Relaxed structures: R-3m RbErO2(10-14) on C2/c Nb2O5(111)

2 cells of RbErO2(10-14) on 1 of Nb2O5(111), with [1-210] along [1-10]; the film is strained by +1.4% and −4.3% in the plane and +1.6% along its normal. The learned potential PET-MAD placed the film on the substrate, for up to three pairs of terminations. DFT then relaxed up to 6 Å on each side of the interface, with the rest of the substrate held and the rest of the film rigid, and the same atoms of each slab alone.

The interface (16 Er, 24 Nb, 92 O and 16 Rb atoms), relaxed in r2SCAN+rVV10:
148
Lattice="6.8332 0 0 -0.3883 7.3682 0 0 0 53.76" pbc="T T F"
O -0.254 6.371 6.747
O 2.692 7.025 6.889
O 6.514 2.395 7.191
O 1.671 4.183 7.322
O 4.66 4.442 7.498
Nb -0.199 4.576 7.557
Nb 6.727 0.646 7.738
O 3.405 2.09 8.182
Nb 3.293 0.105 8.528
Nb 3.178 3.858 8.483
O 5.26 0.157 8.694
O 1.313 0.682 8.928
O -0.064 5.028 9.248
O 2.535 5.734 9.432
O 1.753 3.264 10.085
O 4.32 3.903 10.221
O 3.353 1.001 10.711
O 6.299 1.596 10.949
Nb 1.397 1.613 11.002
Nb 1.265 5.206 10.998
O 0.848 6.925 11.309
O 4.806 6.37 11.52
Nb 4.864 0.742 11.884
O -0.214 4.363 11.89
Nb 4.718 4.37 11.919
O 2.693 5.004 12.254
O 1.722 2.103 12.681
O 4.289 2.685 12.809
O 3.504 0.209 13.429
O 6.071 0.791 13.556
O 4.711 5.258 13.984
Nb 2.931 2.139 14.341
O 0.795 5.88 14.275
Nb 2.707 5.877 14.284
O 2.591 3.87 14.709
O 6.547 3.267 14.834
Nb 6.207 4.998 15.202
O 1.51 1.257 15.268
Nb 6.431 1.26 15.259
O 4.427 1.879 15.559
O 3.067 6.347 15.986
O 5.634 6.928 16.114
O 4.849 4.453 16.734
O 0.583 5.034 16.862
O 6.445 2.133 17.289
O 2.529 2.755 17.58
Nb 4.441 2.752 17.589
Nb 4.277 6.382 17.646
O 4.325 0.746 18.014
O 1.448 0.142 18.14
Nb 1.108 1.874 18.508
Nb 0.943 5.504 18.564
O 2.856 5.501 18.573
O 5.773 6.123 18.865
O 4.801 3.222 19.292
O 0.535 3.803 19.419
O 6.583 1.328 20.04
O 2.317 1.909 20.167
O 0.957 6.376 20.595
Nb 5.726 7.013 20.902
Nb 6.021 3.272 20.969
O 3.847 7.04 21.011
O 5.667 5.022 21.292
O 2.83 4.461 21.556
Nb 2.655 2.37 21.864
O 4.583 2.424 21.892
Nb 2.337 6.165 21.886
O 0.709 2.988 22.117
O 6.534 0.133 22.602
O 2.308 0.727 22.792
O 1.082 5.649 23.389
O 3.677 6.103 23.754
O 2.659 3.306 23.858
O 5.791 3.973 23.872
Nb 0.778 0.13 24.332
Nb 0.806 3.85 24.331
Nb 4.114 4.411 24.452
O 0.581 1.938 24.784
O 4.326 1.771 25.309
O 5.758 6.901 25.282
O 1.85 7.17 25.489
Nb 4.183 0.024 25.561
O 1.112 4.474 25.949
O 4.201 4.886 26.152
O 3.724 7.295 27.426
Rb 2.135 2.28 27.486
Rb 5.663 2.32 27.706
O 0.149 7.243 28.133
Er 1.743 5.77 28.216
Er 5.337 5.792 28.301
O 0.145 4.409 28.608
O 3.542 4.457 28.642
O 1.85 5.936 30.408
O 5.25 5.944 30.449
Rb 3.745 0.903 30.627
Rb 0.367 0.828 30.713
Er 3.57 4.471 30.82
Er 0.175 4.452 30.862
O 5.318 3.038 31.146
O 1.889 3.041 31.162
O 0.164 4.536 33.099
O 3.581 4.536 33.099
Er 1.913 3.029 33.397
Er 5.33 3.029 33.397
Rb 1.719 6.711 33.4
Rb 5.136 6.711 33.4
O 0.246 1.521 33.699
O 3.663 1.521 33.699
O 1.952 3.032 35.669
O 5.368 3.032 35.669
Er 0.284 1.525 35.968
Er 3.701 1.525 35.968
Rb 0.09 5.207 35.97
Rb 3.507 5.207 35.97
O 2.034 0.016 36.27
O 5.45 0.016 36.27
O 0.323 1.528 38.24
O 3.739 1.528 38.24
Er 2.072 0.021 38.538
Er 5.489 0.021 38.538
Rb 1.878 3.702 38.541
Rb 5.295 3.702 38.541
O 0.016 5.88 38.84
O 3.433 5.88 38.84
O 2.11 0.024 40.81
O 5.527 0.024 40.81
Rb 0.249 2.198 41.111
Rb 3.665 2.198 41.111
Er 0.055 5.885 41.109
Er 3.471 5.885 41.109
O 1.804 4.376 41.411
O 5.22 4.376 41.411
O 0.069 5.878 43.396
O 3.486 5.878 43.396
Er 1.803 4.451 43.742
Er 5.219 4.451 43.742
Rb 2.015 0.662 43.794
Rb 5.431 0.662 43.794
O 0.12 2.938 44.02
O 3.537 2.938 44.02
O 1.813 4.386 46.051
O 5.229 4.386 46.051
Er 0.133 2.833 46.195
Er 3.549 2.833 46.195
O 1.848 1.448 46.504
O 5.265 1.448 46.504
Rb -0.078 6.559 46.898
Rb 3.339 6.559 46.898

The strained slab of R-3m RbErO2(10-14) alone (16 Er, 32 O and 16 Rb atoms), relaxed in r2SCAN+rVV10:
64
Lattice="6.8332 0 0 -0.3883 7.3682 0 0 0 33.6" pbc="T T F"
Rb 2.027 2.418 7.352
Rb 5.443 2.419 7.361
O 0.52 0.116 7.676
O 3.937 0.115 7.675
Er 1.848 6.125 7.981
Er 5.264 6.125 7.981
O 0.166 4.604 8.098
O 3.583 4.604 8.098
O 1.858 6.013 10.109
O 5.275 6.013 10.109
Rb 0.348 0.932 10.352
Rb 3.764 0.933 10.351
Er 0.176 4.518 10.375
Er 3.593 4.518 10.375
O 1.908 3.106 10.688
O 5.324 3.106 10.687
O 0.174 4.593 12.649
O 3.591 4.593 12.649
Er 1.924 3.086 12.948
Er 5.34 3.086 12.948
Rb 1.73 6.768 12.95
Rb 5.146 6.768 12.95
O 0.256 1.578 13.25
O 3.673 1.578 13.25
O 1.962 3.089 15.22
O 5.378 3.089 15.22
Er 0.294 1.582 15.518
Er 3.711 1.582 15.518
Rb 0.101 5.264 15.521
Rb 3.517 5.264 15.521
O 2.044 0.074 15.82
O 5.46 0.074 15.82
O 0.333 1.585 17.791
O 3.749 1.585 17.791
Er 2.082 0.078 18.089
Er 5.499 0.078 18.089
Rb 1.888 3.76 18.091
Rb 5.305 3.76 18.091
O 0.026 5.938 18.391
O 3.443 5.938 18.391
O 2.12 0.081 20.361
O 5.537 0.081 20.361
Rb 0.259 2.256 20.662
Rb 3.676 2.256 20.662
Er 0.065 5.942 20.66
Er 3.481 5.942 20.66
O 1.814 4.434 20.961
O 5.231 4.434 20.961
O 0.079 5.936 22.947
O 3.496 5.936 22.947
Rb 2.025 0.72 23.344
Rb 5.441 0.72 23.344
Er 1.813 4.508 23.293
Er 5.23 4.508 23.293
O 0.13 2.996 23.57
O 3.547 2.996 23.57
O 1.823 4.444 25.602
O 5.239 4.444 25.602
Er 0.143 2.89 25.746
Er 3.559 2.89 25.746
O 1.858 1.506 26.055
O 5.275 1.506 26.055
Rb -0.068 6.617 26.448
Rb 3.349 6.617 26.448
